Relaxed point defects in ScFe2 (Fd-3m)

Each is one defect in a periodic cell, named by the atoms that it adds and removes. Nearby atoms may have rearranged, and its site needn't be the most stable one. Unless it was free, the lattice is the bulk crystal's, which may come from another functional.

One Sc vacancy (Fe32Sc15, net moment 39.4 μB), relaxed in PBEsol:
47
Lattice="-6.8442 6.8442 0 0 -6.8442 -6.8442 -6.8442 0 6.8442" pbc="T T T"
Fe -3.416 -5.13 -5.13
Fe -5.13 -3.416 -5.13
Sc -0.737 -4.396 -4.396
Sc -4.396 -0.737 -4.396
Fe -5.13 -5.13 -3.416
Fe -3.417 -3.417 -3.417
Fe -1.717 -1.717 -3.417
Fe -6.859 -0.015 -3.408
Sc -5.962 -2.567 -2.567
Sc -9.411 0.882 -2.567
Fe -1.717 -3.417 -1.717
Fe -3.417 -1.717 -1.717
Fe -5.13 -0.003 -1.717
Fe -6.847 1.714 -1.717
Sc -7.698 -0.854 -0.854
Sc -4.279 2.565 -0.854
Sc -4.396 -4.396 -0.737
Sc -0.737 -0.737 -0.737
Fe -6.859 -3.408 -0.015
Fe -5.13 -1.717 -0.003
Fe -10.252 -0.015 -0.015
Fe -3.416 -0.003 -0.003
Fe -8.561 1.714 -0.003
Fe -6.847 3.428 -0.003
Sc -9.411 4.278 0.829
Sc -9.411 -2.567 0.882
Sc -5.989 0.856 0.856
Fe -6.847 -1.717 1.714
Fe -8.561 -0.003 1.714
Fe -10.252 1.726 1.726
Fe -11.962 3.436 1.726
Fe -6.859 5.119 1.726
Fe -8.569 6.829 1.726
Sc -4.279 -0.854 2.565
Sc -7.698 2.565 2.565
Fe -6.847 -0.003 3.428
Fe -11.962 1.726 3.436
Fe -10.261 3.427 3.427
Fe -8.56 5.128 3.427
Sc -9.411 0.829 4.278
Sc -12.859 4.278 4.278
Fe -6.859 1.726 5.119
Fe -8.56 3.427 5.128
Fe -10.261 5.128 5.128
Fe -11.962 6.829 5.119
Fe -8.569 1.726 6.829
Fe -11.962 5.119 6.829

One Fe vacancy (Fe31Sc16, net moment 36.5 μB), relaxed in PBEsol:
47
Lattice="-6.8442 6.8442 0 0 -6.8442 -6.8442 -6.8442 0 6.8442" pbc="T T T"
Fe -3.42 -5.133 -5.133
Fe -5.133 -3.42 -5.133
Sc -0.863 -4.283 -4.283
Sc -4.283 -0.863 -4.283
Fe -5.133 -5.133 -3.42
Fe -3.422 -3.422 -3.422
Fe -8.539 -1.694 -3.356
Fe -6.844 0 -3.422
Sc -5.982 -2.561 -2.561
Sc -9.405 0.863 -2.561
Fe -8.539 -3.356 -1.694
Fe -10.201 -1.694 -1.694
Fe -3.425 -1.711 -1.711
Fe -5.123 0.015 -1.713
Fe -6.829 1.721 -1.713
Fe -8.555 3.42 -1.711
Sc -4.283 -4.283 -0.863
Sc -0.868 -0.868 -0.868
Sc -4.269 2.575 -0.852
Sc -7.676 -0.832 -0.832
Fe -6.844 -3.422 0
Fe -5.123 -1.713 0.015
Fe -10.266 0 0
Fe -3.422 0 0
Fe -8.558 1.721 0.015
Fe -6.844 3.422 0
Sc -12.856 0.832 0.832
Sc -9.405 -2.561 0.863
Sc -5.977 0.868 0.868
Sc -9.419 4.269 0.852
Fe -6.829 -1.713 1.721
Fe -8.558 0.015 1.721
Fe -10.332 1.694 1.694
Fe -11.994 3.356 1.694
Fe -6.859 5.123 1.713
Fe -8.565 6.829 1.713
Sc -4.269 -0.852 2.575
Sc -7.697 2.575 2.575
Fe -8.555 -1.711 3.42
Fe -6.844 0 3.422
Fe -11.994 1.694 3.356
Sc -9.419 0.852 4.269
Sc -12.836 4.269 4.269
Fe -6.859 1.713 5.123
Fe -11.975 6.829 5.123
Fe -8.565 1.713 6.829
Fe -11.975 5.123 6.829
